Relaxed surfaces of MoTiNb6O20 (Pm)

Miller indices refer to the conventional cell with roughly a = 12.9 Å, b = 7.6 Å, c = 4.0 Å, beta = 90.0°. A slab's termination, or an adsorbate's site, needn't be the most stable one. Unless it was free, the lattice is the bulk crystal's, which may come from another functional.

A (100) slab (4 Mo, 24 Nb, 80 O and 4 Ti atoms), relaxed in r2SCAN+rVV10 with the first 64 atoms held:
112
Lattice="7.9138 0 0 3.9569 7.6238 0 0 0 38.9145" pbc="T T F"
O 3.977 3.812 12.155
O 7.934 3.812 12.155
O 0.011 0 12.271
O 3.968 0 12.271
O 3.953 1.896 13.906
O 7.91 1.896 13.906
O 3.953 5.728 13.906
O 7.91 5.728 13.906
O 5.876 3.812 14.309
O 9.833 3.812 14.309
Nb 3.723 0 14.378
Nb 7.68 0 14.378
O 1.93 0 14.513
O 5.887 0 14.513
Nb 3.724 3.812 14.474
Nb 7.681 3.812 14.474
O 3.89 3.812 16.299
O 7.846 3.812 16.299
O 3.911 0 16.382
O 7.868 0 16.382
O 1.909 0 18.207
Mo 3.636 0 18.173
O 5.866 0 18.207
Mo 7.592 0 18.173
Ti 3.632 3.812 18.186
O 5.905 3.812 18.236
Ti 7.589 3.812 18.186
O 9.862 3.812 18.236
O 3.921 1.818 18.618
O 7.878 1.818 18.618
O 3.921 5.805 18.618
O 7.878 5.805 18.618
O 0.009 0 20.296
O 3.966 0 20.296
O 3.974 3.812 20.309
O 7.931 3.812 20.309
O 2.049 1.889 20.779
Nb 4.212 1.92 20.81
O 6.006 1.889 20.779
Nb 8.169 1.92 20.81
Nb 4.212 5.704 20.81
O 6.006 5.735 20.779
Nb 8.169 5.704 20.81
O 9.963 5.735 20.779
O 4.007 1.886 22.711
O 7.964 1.886 22.711
O 4.007 5.738 22.711
O 7.964 5.738 22.711
Nb 4.207 1.918 24.609
Nb 8.164 1.918 24.609
Nb 4.207 5.705 24.609
Nb 8.164 5.705 24.609
O 2.045 1.87 24.652
O 6.002 1.87 24.652
O 6.002 5.753 24.652
O 9.959 5.753 24.652
O 3.975 3.812 25.061
O 7.932 3.812 25.061
O 0.009 0 25.177
O 3.965 0 25.177
O 3.95 1.896 26.812
O 7.907 1.896 26.812
O 3.95 5.728 26.812
O 7.907 5.728 26.812
O 3.842 0.005 7.532
O 7.799 0.005 7.532
O 1.884 1.911 7.625
O 5.841 1.911 7.624
O 3.843 3.817 7.568
O 7.8 3.817 7.567
O 5.841 5.724 7.624
O 9.798 5.724 7.626
Nb 4.06 1.907 7.951
Nb 8.016 1.907 7.951
Nb 4.06 5.728 7.952
Nb 8.016 5.728 7.952
O 3.999 1.875 9.833
O 7.954 1.876 9.833
O 3.999 5.755 9.834
O 7.954 5.754 9.833
Nb 4.221 1.919 11.719
Nb 8.178 1.919 11.719
Nb 4.222 5.705 11.719
Nb 8.178 5.705 11.719
O 2.043 1.873 11.76
O 6 1.873 11.761
O 6.001 5.75 11.761
O 9.957 5.75 11.76
O 5.886 3.817 27.208
Nb 11.623 7.618 27.238
O 1.92 0.01 27.271
Nb 3.697 0.006 27.345
Nb 3.699 3.819 27.349
Nb 7.664 3.805 27.335
O 9.817 3.811 27.258
O 5.896 0.005 27.405
O 7.779 3.587 29.219
O 3.913 4.051 29.159
O 4.088 7.548 29.163
O 7.81 7.592 29.243
O 9.881 7.565 30.767
Mo 11.588 7.574 30.906
Ti 7.551 3.498 31.02
Ti 4.019 4.141 31.039
Mo 7.621 7.07 31.072
O 5.888 7.154 31.07
O 5.846 3.516 31.324
O 8.025 5.289 31.432
O 7.96 1.635 31.527
O 2.746 3.254 31.565
O 3.798 5.946 31.703
O 4.039 0.44 32.372
